Relaxed structures: R-3m RbLaO2(10-14) on I-42d CuInS2(110)

3 cells of RbLaO2(10-14) on 2 of CuInS2(110), with [20-2-1] along [1-10]; the film is strained by −0.1% and −0.6% in the plane and +0.5% along its normal. The learned potential PET-MAD placed the film on the substrate, for up to three pairs of terminations. DFT then relaxed up to 6 Å on each side of the interface, with the rest of the substrate held and the rest of the film rigid, and the same atoms of each slab alone.

The interface (24 Cu, 24 In, 21 La, 42 O, 21 Rb and 48 S atoms), relaxed in r2SCAN+rVV10:
180
Lattice="4.4591 6.3681 0 -9.0945 6.3681 0 0 0 56" pbc="T T F"
S 1.046 3.769 7.476
S -1.272 10.137 7.476
S -1.075 0.843 7.599
S -3.393 7.211 7.599
In -5.427 5.997 8.208
In 1.35 5.997 8.208
Cu -0.854 2.984 8.276
Cu -3.172 9.352 8.276
Cu -4.719 3.312 9.457
Cu 2.058 3.312 9.457
S -2.435 3.916 9.545
S -4.753 10.284 9.545
In -9.027 6.399 9.625
In -2.251 6.399 9.625
S -6.765 7.344 9.765
S 0.012 7.344 9.765
S -5.639 4.064 11.45
S 1.138 4.064 11.45
In -1.183 3.179 11.559
Cu -5.688 6.367 11.559
Cu 1.089 6.367 11.559
In -3.501 9.547 11.559
S -3.504 7.072 11.684
S 3.273 7.072 11.684
S -6.908 7.072 13.396
S -0.131 7.072 13.396
Cu 0 0 13.509
In -4.547 3.184 13.509
In 2.229 3.184 13.509
Cu -2.318 6.368 13.509
S -2.231 4.072 13.622
S -4.549 10.441 13.622
S -1.072 0.888 15.34
S -3.39 7.256 15.34
Cu -1.159 3.184 15.452
In -5.706 6.368 15.452
In 1.071 6.368 15.452
Cu -3.477 9.552 15.452
S 1.028 3.888 15.565
S -1.29 10.256 15.565
S -2.36 3.888 17.283
S -4.678 10.256 17.283
In 0 0 17.396
Cu -4.547 3.184 17.396
Cu 2.23 3.184 17.396
In -2.318 6.368 17.396
S -6.778 7.256 17.509
S -0.001 7.257 17.509
S -5.619 4.072 19.227
S 1.157 4.073 19.227
In -1.159 3.184 19.34
Cu -5.706 6.368 19.34
Cu 1.071 6.368 19.34
In -3.477 9.552 19.34
S -3.519 7.072 19.452
S 3.257 7.072 19.452
S -6.908 7.072 21.17
S -0.131 7.072 21.17
Cu 0 0 21.283
In -4.547 3.184 21.283
In 2.23 3.184 21.283
Cu -2.318 6.368 21.283
S -2.231 4.072 21.396
S -4.549 10.441 21.396
S -1.072 0.888 23.114
S -3.39 7.256 23.114
Cu -1.159 3.184 23.227
In -5.706 6.368 23.227
In 1.071 6.368 23.227
Cu -3.477 9.552 23.227
S 1.028 3.888 23.339
S -1.29 10.256 23.339
S -4.702 10.238 25.035
S -2.339 3.874 25.06
Cu -4.532 3.177 25.196
Cu 2.189 3.23 25.245
In 4.437 6.341 25.175
In -2.328 6.352 25.152
S -6.82 7.289 25.247
S -0.007 7.235 25.303
S -5.699 4.131 26.935
In -0.972 3.234 27.057
Cu -5.82 6.439 27.114
In -3.528 9.519 27.107
S 1.285 4.13 27.171
S -3.59 7.041 27.178
S 3.183 7.135 27.196
Cu 0.949 6.442 27.292
In 0.214 9.082 28.277
Cu -2.058 6.121 28.492
Cu -8.763 6.313 28.475
S -6.787 7.061 29.034
S -2.283 3.969 29.061
S -4.501 10.523 29.093
S -0.17 6.932 29.262
In -6.791 9.478 29.328
O 1.972 3.563 31.289
Rb -0.877 2.624 31.812
Rb -3.907 4.783 31.917
La 1.351 5.898 32.126
Rb -6.864 6.801 32.135
O -0.952 5.617 32.246
O -4.014 7.782 32.205
La -1.665 7.852 32.214
La -4.56 10.036 32.182
O 0.804 8.175 32.439
O -2.251 10.273 32.443
O 3.79 6 32.456
O 1.499 5.921 34.492
O -4.591 10.177 34.54
O -1.514 8.081 34.567
Rb 1.654 2.985 34.816
La 3.922 6.196 34.818
La 0.923 8.344 34.819
Rb -1.331 5.127 34.883
Rb -4.338 7.237 34.894
La -2.116 10.44 34.852
O -1.115 2.183 35.092
O -4.18 4.302 35.096
O -7.199 6.433 35.091
O 4.036 6.33 37.303
O 1.005 8.453 37.303
O -2.027 10.576 37.303
La -1.032 2.329 37.548
La -4.063 4.452 37.548
Rb 1.194 5.516 37.548
La -7.095 6.574 37.548
Rb -1.838 7.639 37.548
Rb -4.869 9.762 37.548
O 1.392 2.577 37.792
O -1.64 4.699 37.792
O -4.671 6.822 37.792
O -0.919 2.479 40.004
O -3.951 4.602 40.004
O -6.982 6.725 40.004
La 1.504 2.724 40.249
La -1.528 4.846 40.249
Rb 3.729 5.911 40.249
La -4.559 6.969 40.249
Rb 0.698 8.034 40.249
Rb -2.334 10.156 40.249
O 0.896 5.094 40.492
O -2.136 7.217 40.492
O -5.167 9.339 40.492
O 1.616 2.874 42.704
O -1.415 4.997 42.704
O -4.447 7.12 42.704
Rb -1.226 2.06 42.949
Rb -4.258 4.183 42.949
La 1.007 5.241 42.949
Rb -7.289 6.306 42.949
La -2.024 7.364 42.949
La -5.056 9.487 42.949
O 3.431 5.489 43.193
O 0.399 7.611 43.193
O -2.632 9.734 43.193
O 1.095 5.372 45.401
O -1.937 7.494 45.401
O -4.969 9.617 45.401
Rb 1.314 2.466 45.616
Rb -1.718 4.588 45.616
Rb -4.749 6.711 45.616
La 3.503 5.588 45.685
La 0.472 7.71 45.685
La -2.56 9.833 45.685
O -1.537 1.613 45.912
O -4.568 3.735 45.912
O -7.6 5.858 45.912
O 3.636 5.774 48.058
O 0.605 7.896 48.058
O -2.427 10.019 48.058
La -1.385 1.836 48.242
La -4.416 3.959 48.242
La -7.448 6.082 48.242
O 0.971 1.967 48.36
O -2.061 4.09 48.36
O -5.092 6.212 48.36
Rb 0.805 4.962 48.567
Rb -2.226 7.085 48.567
Rb -5.258 9.208 48.567

The strained slab of R-3m RbLaO2(10-14) alone (21 La, 42 O and 21 Rb atoms), relaxed in r2SCAN+rVV10:
84
Lattice="4.4591 6.3681 0 -9.0945 6.3681 0 0 0 30.24" pbc="T T F"
Rb -0.857 2.555 6.858
Rb -3.888 4.676 6.858
Rb -6.919 6.801 6.863
O 2.013 3.423 7.002
O -1.019 5.546 7.001
O -4.051 7.669 7.001
La 1.338 5.686 7.124
La -1.694 7.809 7.124
La -4.725 9.932 7.124
O 3.796 5.971 7.291
O 0.765 8.093 7.291
O -2.266 10.216 7.291
O 1.484 5.894 9.442
O -1.548 8.016 9.442
O -4.58 10.14 9.442
La 3.934 6.168 9.691
La 0.903 8.291 9.691
La -2.129 10.413 9.691
Rb 1.676 2.946 9.759
Rb -1.356 5.068 9.758
Rb -4.387 7.191 9.758
O -1.148 2.135 9.949
O -4.18 4.257 9.949
O -7.211 6.38 9.948
O 4.018 6.278 12.174
O 0.986 8.4 12.174
O -2.045 10.523 12.174
La -1.05 2.277 12.418
La -4.082 4.399 12.418
Rb 1.175 5.464 12.418
La -7.113 6.522 12.418
Rb -1.856 7.586 12.418
Rb -4.888 9.709 12.418
O 1.373 2.524 12.662
O -1.658 4.647 12.662
O -4.69 6.769 12.662
O -0.938 2.427 14.874
O -3.969 4.55 14.874
O -7.001 6.672 14.874
La 1.485 2.671 15.119
La -1.547 4.794 15.119
Rb 3.711 5.858 15.119
La -4.578 6.917 15.119
Rb 0.679 7.981 15.119
Rb -2.352 10.104 15.119
O 0.877 5.042 15.362
O -2.155 7.164 15.362
O -5.186 9.287 15.362
O 1.598 2.822 17.574
O -1.434 4.944 17.574
O -4.465 7.067 17.574
Rb -1.245 2.008 17.819
Rb -4.276 4.13 17.819
La 0.989 5.189 17.819
Rb -7.307 6.253 17.819
La -2.043 7.312 17.819
La -5.074 9.434 17.819
O 3.412 5.436 18.063
O 0.381 7.559 18.063
O -2.651 9.682 18.063
O 1.076 5.319 20.271
O -1.956 7.442 20.271
O -4.987 9.565 20.271
Rb 1.295 2.413 20.486
Rb -1.736 4.536 20.486
Rb -4.768 6.658 20.486
La 3.485 5.535 20.555
La 0.453 7.658 20.555
La -2.578 9.78 20.555
O -1.555 1.56 20.782
O -4.587 3.683 20.782
O -7.618 5.805 20.782
O 3.618 5.721 22.929
O 0.586 7.844 22.929
O -2.445 9.966 22.929
La -1.403 1.784 23.112
La -4.435 3.906 23.112
La -7.466 6.029 23.112
O 0.952 1.915 23.23
O -2.079 4.037 23.23
O -5.111 6.16 23.23
Rb 0.787 4.91 23.437
Rb -2.245 7.032 23.437
Rb -5.276 9.155 23.437
